Relaxed surfaces of GaTiW3N16Si8 (P-6m2)

Miller indices refer to the conventional cell with roughly a = 5.8 Å, c = 11.6 Å. A slab's termination, or an adsorbate's site, needn't be the most stable one. Unless it was free, the lattice is the bulk crystal's, which may come from another functional.

A (0001) slab (2 Ga, 32 N, 16 Si, 2 Ti and 6 W atoms), relaxed in r2SCAN:
58
Lattice="5.8062 0 0 0 10.0566 0 0 0 26.5757" pbc="T T F"
Ga 0 9.962 7.84
N 1.427 0.819 9.784
N 4.379 0.819 9.784
N 0 3.346 9.788
N 2.903 3.349 9.785
N 1.452 5.877 9.802
N 4.354 5.877 9.802
N 0 8.422 9.798
N 2.903 8.395 9.824
Si 2.903 1.69 10.298
Si 1.452 4.195 10.319
Si 4.354 4.195 10.319
Si 0 6.694 10.314
Si 2.903 6.701 10.347
Si 0 1.705 10.381
Si 1.471 9.214 10.413
Si 4.336 9.214 10.413
N 2.903 1.657 12.018
N 1.445 4.188 12.03
N 4.361 4.188 12.03
N 0 6.731 12.036
N 0 1.666 12.064
N 2.903 6.727 12.057
N 1.45 9.223 12.093
N 4.356 9.223 12.093
Ti 0 0.003 13.324
W 1.447 2.519 13.272
W 4.359 2.519 13.272
W 0 5.027 13.262
Ti 2.903 5.032 13.252
W 1.456 7.547 13.304
W 4.351 7.547 13.304
W 2.903 10.055 13.314
N 0 1.698 14.519
N 2.903 1.702 14.54
N 1.453 4.195 14.483
N 4.353 4.195 14.483
N 2.903 6.695 14.511
N 1.458 9.216 14.545
N 4.348 9.216 14.545
N 0 6.685 14.558
Si 0 1.673 16.229
Si 1.432 4.185 16.163
Si 4.374 4.185 16.163
Si 2.903 6.733 16.195
Si 2.903 1.666 16.261
Si 0 6.718 16.278
Si 1.451 9.223 16.256
Si 4.355 9.223 16.256
N 1.451 0.849 16.774
N 4.355 0.849 16.774
N 0 3.367 16.752
N 2.903 3.394 16.778
N 1.476 5.847 16.792
N 4.33 5.847 16.792
N 0 8.378 16.791
N 2.903 8.374 16.788
Ga 2.903 4.934 18.736

A (11-21) slab (4 Ga, 64 N, 32 Si, 4 Ti and 12 W atoms), relaxed in r2SCAN with the first 51 atoms held:
116
Lattice="10.0566 0 0 5.0283 12.1866 0 0 0 27.6992" pbc="T T F"
N 3.352 6.727 11.61
N 8.39 6.719 11.608
Si 4.186 1.112 11.72
Si 9.215 1.109 11.733
Si 6.704 7.223 11.731
Si 11.741 7.272 11.743
N 0.833 1.666 11.854
N 5.861 1.662 11.871
N 6.704 8.892 12.141
N 11.736 8.92 12.147
W 5.023 10.112 12.44
Ti 10.057 10.112 12.44
N 6.704 11.332 12.739
N 11.736 11.304 12.732
N 5.861 6.371 13.026
N 10.89 6.375 13.009
Si 1.676 0.814 13.148
Si 6.712 0.765 13.136
Si 4.186 6.928 13.146
Si 9.215 6.925 13.16
N 3.362 1.318 13.272
N 8.381 1.31 13.27
N 4.189 8.575 13.554
N 9.217 8.573 13.56
Ga 5.028 3.673 13.85
W 12.574 9.767 13.845
W 7.545 9.765 13.854
N 9.217 10.957 14.145
N 14.245 10.959 14.139
N 3.362 6.027 14.427
N 8.381 6.035 14.429
Si 9.215 0.421 14.539
Si 4.186 0.417 14.553
Si 11.733 6.531 14.551
Si 6.712 6.581 14.563
N 0.833 0.97 14.69
N 5.861 0.974 14.673
N 6.708 8.228 14.967
N 11.733 8.2 14.96
Ti 5.028 9.42 15.259
W 10.051 9.42 15.259
N 6.708 10.612 15.552
N 11.733 10.64 15.559
N 5.861 5.684 15.829
N 10.89 5.679 15.845
Si 1.684 0.073 15.956
Si 6.704 0.123 15.968
Si 4.186 6.233 15.979
Si 9.215 6.237 15.966
N 3.352 0.619 16.09
N 8.39 0.627 16.092
N 10.875 7.73 7.449
N 3.24 1.04 7.787
Si 9.509 8.48 7.806
N 9.204 10.144 7.792
W 7.896 11.492 8.294
N 3.366 7.358 8.803
N 8.391 7.533 8.799
Si 11.84 7.85 8.821
Si 4.23 1.721 8.965
N 5.774 2.197 9.032
N 6.608 9.727 9.019
Si 6.847 8.094 9.183
Ga 9.635 2.846 9.421
N 11.708 9.532 9.433
W 10.086 10.759 9.643
Ti 5.052 10.752 9.687
N 6.621 12.086 9.761
N 11.649 11.959 10.018
Si 6.673 1.494 10.248
N 5.888 7.137 10.199
N 10.91 7.069 10.243
Si 4.132 7.541 10.226
Si 1.652 1.551 10.326
Si 9.288 7.538 10.357
N 8.353 1.949 10.484
N 3.319 1.968 10.456
N 4.197 9.267 10.689
N 9.191 9.266 10.719
W 12.523 10.429 10.998
W 7.509 10.469 10.954
N 9.178 11.628 11.304
N 14.246 11.638 11.261
N 4.151 7.903 16.4
N 9.218 7.889 16.439
W 7.496 9.059 16.686
W 12.538 9.063 16.74
N 9.197 10.251 17.017
N 14.205 10.268 16.976
N 8.397 5.344 17.186
N 3.334 5.452 17.314
Si 6.74 5.796 17.428
Si 11.718 5.909 17.395
Si 9.171 11.956 17.391
Si 14.26 11.985 17.369
N 0.836 0.249 17.465
N 5.829 0.26 17.458
N 6.692 7.521 17.672
N 11.645 7.52 18.018
W 5.049 8.727 18.046
Ti 10.133 8.764 18.01
Ga 9.688 4.445 18.243
N 6.625 9.932 18.275
N 11.66 9.966 18.532
N 5.845 5.016 18.605
Si 4.445 5.823 18.629
Si 6.653 11.581 18.846
Si 11.682 11.701 18.8
N 8.327 12.107 18.878
N 13.36 12.122 18.88
N 4.151 7.287 19.41
W 12.916 8.737 19.557
Si 14.258 11.189 20.071
N 5.745 11.639 20.248
Ga 4.565 0.164 20.285
N 13.274 10.039 20.814

A (10-11) slab (3 Ga, 48 N, 24 Si, 3 Ti and 9 W atoms), relaxed in r2SCAN with the first 41 atoms held:
87
Lattice="5.8062 0 0 2.9031 12.8596 0 0 0 29.5914" pbc="T T F"
Si 1.445 5.907 11.998
Si 4.362 5.907 11.998
Si 2.903 12.277 11.959
Si 5.806 12.32 11.987
Ti 2.903 8.927 12.366
W 5.806 8.925 12.371
N 2.903 5.06 12.534
N 5.806 5.064 12.546
N 4.358 7.469 12.659
N 7.255 7.469 12.659
N 4.346 12.468 12.965
N 7.266 12.468 12.965
N 4.358 9.728 13.619
N 7.255 9.728 13.619
Si 2.903 4.879 14.288
Si 5.806 4.929 14.301
Si 4.362 11.289 14.284
Si 7.251 11.289 14.284
Ga 5.806 1.514 14.68
W 4.359 7.945 14.678
W 7.253 7.945 14.678
N 1.443 4.071 14.861
N 4.363 4.071 14.861
N 2.903 6.46 14.96
N 5.806 6.488 14.968
N 2.903 11.491 15.266
N 5.806 11.48 15.272
N 5.806 8.747 15.928
N 2.903 8.773 15.943
Si 1.458 3.941 16.626
Si 4.348 3.941 16.626
Si 5.806 10.31 16.587
Si 2.903 10.354 16.615
W 2.903 6.959 16.999
Ti 5.806 6.961 16.994
N 2.903 3.098 17.174
N 5.806 3.094 17.162
N 1.455 5.503 17.287
N 4.352 5.503 17.287
N 4.363 10.502 17.593
N 7.249 10.502 17.593
Si 4.422 7.796 7.259
Si 7.191 7.796 7.259
N 4.339 9.49 7.806
N 7.274 9.49 7.806
Ti 5.806 10.914 7.804
N 2.903 7.09 7.889
W 2.903 10.885 7.852
N 5.806 7.026 8.018
Ga 2.903 2.527 8.763
N 4.334 11.862 8.85
N 7.278 11.862 8.85
Si 2.903 6.873 9.643
Si 1.463 0.598 9.66
Si 4.343 0.598 9.66
Si 5.806 6.832 9.708
W 4.378 9.935 9.993
W 7.234 9.935 9.993
N 1.462 6.093 10.262
N 4.344 6.093 10.262
N 2.903 8.49 10.282
N 5.806 8.462 10.342
N 2.903 0.562 10.697
N 5.806 0.582 10.661
N 2.903 10.713 11.253
N 5.806 10.728 11.293
N 4.337 7.703 18.258
N 7.275 7.703 18.258
Si 2.903 2.937 18.921
Si 4.354 9.357 18.941
Si 7.259 9.357 18.941
Si 5.806 2.747 18.99
N 1.525 2.027 19.373
N 4.282 2.027 19.373
W 1.462 5.907 19.441
W 4.345 5.907 19.441
N 5.806 4.444 19.504
N 2.903 4.511 19.557
N 2.903 9.495 19.836
N 5.806 9.487 19.829
Ga 2.903 0.625 19.916
N 5.806 6.792 20.441
N 2.903 6.788 20.49
Si 2.903 8.416 21.29
Si 5.806 8.409 21.285
N 4.357 8.542 22.079
N 7.255 8.542 22.079

A (11-22) slab (4 Ga, 64 N, 32 Si, 4 Ti and 12 W atoms), relaxed in r2SCAN with the first 54 atoms held:
116
Lattice="10.0566 0 0 0 13.1832 0 0 0 26.9472" pbc="T T F"
N 3.352 4.94 11.291
N 8.39 4.932 11.287
Si 1.684 5.444 11.538
Si 6.704 5.398 11.516
W 2.517 8.706 11.527
W 7.545 8.71 11.518
Si 1.676 12.018 11.53
Si 6.712 11.972 11.507
N 3.362 12.484 11.758
N 8.381 12.476 11.754
N 4.189 9.809 12.066
N 9.217 9.811 12.06
N 6.704 6.941 12.273
N 1.68 6.967 12.285
N 0.833 4.297 12.583
N 5.861 4.289 12.598
Ga 5.028 1.477 12.826
Si 4.186 4.808 12.835
Si 9.215 4.802 12.848
Ti 0 8.069 12.826
W 5.023 8.069 12.826
Si 4.186 11.33 12.817
Si 9.215 11.336 12.804
N 0.833 11.841 13.069
N 5.861 11.848 13.054
N 1.68 9.171 13.366
N 6.704 9.197 13.379
N 4.189 6.329 13.586
N 9.217 6.326 13.591
N 3.362 3.654 13.894
N 8.381 3.661 13.897
Si 1.676 4.12 14.122
Si 6.712 4.165 14.145
W 2.517 7.432 14.125
W 7.545 7.427 14.133
Si 1.684 10.694 14.114
Si 6.704 10.739 14.136
N 3.352 11.198 14.361
N 8.39 11.205 14.364
N 4.189 8.533 14.667
N 9.217 8.53 14.672
N 1.676 5.662 14.879
N 6.708 5.688 14.892
N 0.833 3.011 15.204
N 5.861 3.018 15.189
Ga 0 0.199 15.432
Si 9.215 3.529 15.442
Ti 5.028 6.79 15.432
W 10.051 6.79 15.432
Si 4.186 10.057 15.41
Si 9.215 10.051 15.423
Si 4.186 3.523 15.454
N 0.833 10.57 15.66
N 5.861 10.562 15.675
Ga 7.209 6.894 6.003
N 0.815 6.762 7.414
N 5.864 6.816 7.427
Si 9.311 7.193 7.643
Si 4.348 7.377 7.886
N 9.013 8.813 8.158
N 4.043 8.977 8.167
N 8.364 6.162 8.727
N 3.356 6.252 8.714
Si 1.64 6.678 8.84
Si 6.725 6.661 8.935
W 7.804 9.953 9.002
W 2.709 10.067 9.023
N 3.451 11.777 9.075
N 9.036 11.299 9.371
Ga 0.743 1.627 9.548
N 6.687 8.246 9.629
N 1.646 8.271 9.67
N 0.867 5.617 10.028
N 5.862 5.581 10.016
W 0.015 9.383 10.141
Si 4.19 6.015 10.232
Si 9.246 6.026 10.227
Ti 5.02 9.254 10.203
Si 4.285 12.522 10.297
Si 9.261 12.753 10.266
N 0.832 13.145 10.602
N 5.801 13.051 10.554
N 6.657 10.442 10.681
N 1.63 10.455 10.776
N 9.233 7.626 10.941
N 4.196 7.586 10.975
N 1.664 7.905 15.979
N 6.71 7.895 15.993
N 9.156 5.065 16.247
N 4.144 5.051 16.268
N 3.354 2.403 16.387
N 8.405 2.359 16.374
Si 6.916 3.007 16.56
Si 1.9 3.094 16.589
Si 1.689 9.499 16.73
Si 6.712 9.489 16.722
W 2.469 6.144 16.811
W 7.514 6.166 16.757
N 3.36 9.898 16.917
N 8.388 9.921 16.928
N 9.151 7.252 17.305
N 4.133 7.236 17.384
N 1.535 4.336 17.611
N 6.552 4.279 17.581
W 5.16 5.579 17.949
Ti 0.149 5.575 18.035
Si 9.201 8.849 18.1
Si 4.168 8.865 18.12
N 0.819 9.317 18.22
N 5.854 9.306 18.233
N 6.548 6.648 18.727
N 1.534 6.659 18.722
Si 1.866 8.243 19.085
Si 6.895 8.248 19.096
N 8.37 8.74 19.54
N 3.317 8.804 19.546

A (11-20) slab (4 Ga, 64 N, 32 Si, 4 Ti and 12 W atoms), relaxed in r2SCAN with the first 58 atoms held:
116
Lattice="10.0566 0 0 0 11.8357 0 0 0 24.9094" pbc="T T F"
W 2.517 0 10.286
W 7.545 0 10.277
N 4.189 1.227 10.285
N 9.217 1.227 10.279
Si 4.186 2.924 10.289
Si 9.215 2.924 10.275
N 0.833 3.493 10.29
N 5.861 3.493 10.273
N 0.833 8.342 10.29
N 5.861 8.342 10.273
Si 4.186 8.912 10.289
Si 9.215 8.912 10.275
N 4.189 10.608 10.285
N 9.217 10.608 10.279
Ti 0 0 11.733
W 5.023 0 11.733
N 1.68 1.227 11.733
N 6.704 1.256 11.733
Si 1.684 2.924 11.733
Si 6.704 2.975 11.733
N 3.352 3.485 11.733
N 8.39 3.493 11.733
Ga 0 5.918 11.733
N 8.39 8.342 11.733
N 3.352 8.35 11.733
Si 1.684 8.912 11.733
Si 6.704 8.861 11.733
N 1.68 10.608 11.733
N 6.704 10.579 11.733
W 2.517 0 13.18
W 7.545 0 13.189
N 4.189 1.227 13.182
N 9.217 1.227 13.188
Si 4.186 2.924 13.178
Si 9.215 2.924 13.192
N 0.833 3.493 13.176
N 5.861 3.493 13.193
N 0.833 8.342 13.176
N 5.861 8.342 13.193
Si 4.186 8.912 13.178
Si 9.215 8.912 13.192
N 4.189 10.608 13.182
N 9.217 10.608 13.188
Ti 5.028 0 14.636
W 10.051 0 14.636
N 6.708 1.227 14.636
N 1.676 1.256 14.636
Si 6.712 2.924 14.636
Si 1.676 2.975 14.636
N 3.362 3.493 14.636
N 8.381 3.485 14.636
Ga 5.028 5.918 14.636
N 3.362 8.342 14.636
N 8.381 8.35 14.636
Si 1.676 8.861 14.636
Si 6.712 8.912 14.636
N 1.676 10.579 14.636
N 6.708 10.608 14.636
N 8.652 1.57 6.763
N 8.652 10.266 6.763
N 3.845 1.394 7.08
N 3.845 10.442 7.08
W 7.862 0 7.425
N 0.76 3.463 7.423
N 0.76 8.372 7.423
W 2.646 0 7.466
Si 9.292 2.917 7.5
N 5.762 3.634 7.504
N 5.762 8.201 7.504
Si 9.292 8.919 7.5
Si 4.306 2.889 7.592
Si 4.306 8.946 7.592
Ga 5.257 5.918 8.552
N 6.663 1.215 8.741
N 6.663 10.621 8.741
Ti 5.033 0 8.77
W 10.03 0 8.836
N 1.606 1.229 8.835
Si 1.611 3.009 8.768
Si 6.671 2.961 8.765
Si 1.611 8.827 8.768
Si 6.671 8.874 8.765
N 1.606 10.606 8.835
N 3.301 3.465 8.87
N 8.346 3.462 8.851
N 3.301 8.371 8.87
N 8.346 8.373 8.851
N 5.844 3.5 16.049
N 5.844 8.336 16.049
W 7.501 0 16.116
N 4.149 1.251 16.131
Si 9.203 2.985 16.127
N 0.814 3.481 16.068
N 0.814 8.355 16.068
Si 9.203 8.851 16.127
N 4.149 10.584 16.131
W 2.496 0 16.178
N 9.137 1.229 16.154
Si 4.159 2.996 16.151
Si 4.159 8.839 16.151
N 9.137 10.606 16.154
Si 1.873 2.863 17.32
Si 6.867 2.893 17.308
Si 6.867 8.943 17.308
Si 1.873 8.972 17.32
W 5.073 0 17.419
N 8.33 3.656 17.437
N 8.33 8.18 17.437
Ti 0.179 0 17.519
N 3.325 3.59 17.46
N 3.325 8.246 17.46
N 1.524 1.31 17.74
N 6.551 1.299 17.671
N 1.524 10.526 17.74
N 6.551 10.537 17.671
Ga 9.125 5.918 17.916

A (11-20) slab (4 Ga, 64 N, 32 Si, 4 Ti and 12 W atoms), relaxed in r2SCAN with the first 44 atoms held:
116
Lattice="10.0566 0 0 0 11.8357 0 0 0 26.3695" pbc="T T F"
Ti 0 0 11.733
W 5.023 0 11.733
N 1.68 1.227 11.733
N 6.704 1.256 11.733
Si 1.684 2.924 11.733
Si 6.704 2.975 11.733
N 3.352 3.485 11.733
N 8.39 3.493 11.733
Ga 0 5.918 11.733
N 8.39 8.342 11.733
N 3.352 8.35 11.733
Si 1.684 8.912 11.733
Si 6.704 8.861 11.733
N 1.68 10.608 11.733
N 6.704 10.579 11.733
W 2.517 0 13.18
W 7.545 0 13.189
N 4.189 1.227 13.182
N 9.217 1.227 13.188
Si 4.186 2.924 13.178
Si 9.215 2.924 13.192
N 0.833 3.493 13.176
N 5.861 3.493 13.193
N 0.833 8.342 13.176
N 5.861 8.342 13.193
Si 4.186 8.912 13.178
Si 9.215 8.912 13.192
N 4.189 10.608 13.182
N 9.217 10.608 13.188
Ti 5.028 0 14.636
W 10.051 0 14.636
N 6.708 1.227 14.636
N 1.676 1.256 14.636
Si 6.712 2.924 14.636
Si 1.676 2.975 14.636
N 3.362 3.493 14.636
N 8.381 3.485 14.636
Ga 5.028 5.918 14.636
N 3.362 8.342 14.636
N 8.381 8.35 14.636
Si 1.676 8.861 14.636
Si 6.712 8.912 14.636
N 1.676 10.579 14.636
N 6.708 10.608 14.636
N 8.584 1.61 6.627
N 8.584 10.226 6.627
W 7.97 0 7.346
Si 9.307 2.845 7.475
N 0.742 3.443 7.467
N 0.742 8.393 7.467
Si 9.307 8.99 7.475
Ga 3.306 5.918 7.917
N 6.602 1.223 8.575
N 6.602 10.613 8.575
Si 1.694 3.023 8.778
N 8.352 3.447 8.84
N 8.352 8.389 8.84
Si 1.694 8.812 8.778
W 0.12 0 8.933
Ti 5.074 0 8.882
N 1.628 1.264 8.95
N 3.267 3.646 8.907
N 3.267 8.189 8.907
N 1.628 10.571 8.95
Si 6.798 2.81 9.026
Si 6.798 9.026 9.026
W 7.512 0 10.199
N 4.175 1.244 10.199
Si 4.109 3.016 10.202
Si 4.109 8.82 10.202
N 4.175 10.591 10.199
W 2.503 0 10.293
N 9.197 1.245 10.252
Si 9.258 2.964 10.304
N 0.818 3.511 10.345
N 5.851 3.454 10.277
N 0.818 8.325 10.345
N 5.851 8.381 10.277
Si 9.258 8.872 10.304
N 9.197 10.591 10.252
N 5.847 3.511 16.024
N 5.847 8.325 16.024
W 7.532 0 16.076
N 4.168 1.245 16.118
Si 4.229 2.964 16.065
N 0.822 3.454 16.092
N 0.822 8.381 16.092
Si 4.229 8.872 16.065
N 4.168 10.591 16.118
W 2.483 0 16.171
N 9.203 1.244 16.17
Si 9.137 3.016 16.167
Si 9.137 8.82 16.167
N 9.203 10.591 16.17
Si 1.77 2.81 17.344
Si 1.77 9.026 17.344
W 5.148 0 17.437
N 6.657 1.264 17.42
N 6.657 10.571 17.42
Ti 0.046 0 17.488
N 3.324 3.447 17.529
N 8.295 3.646 17.462
N 8.295 8.189 17.462
N 3.324 8.389 17.529
Si 6.722 3.023 17.591
Si 6.722 8.812 17.591
N 1.574 1.223 17.794
N 1.574 10.613 17.794
Ga 8.335 5.918 18.453
Si 4.279 2.845 18.894
N 5.77 3.443 18.903
N 5.77 8.393 18.903
Si 4.279 8.99 18.894
W 2.942 0 19.024
N 3.555 1.61 19.742
N 3.555 10.226 19.742
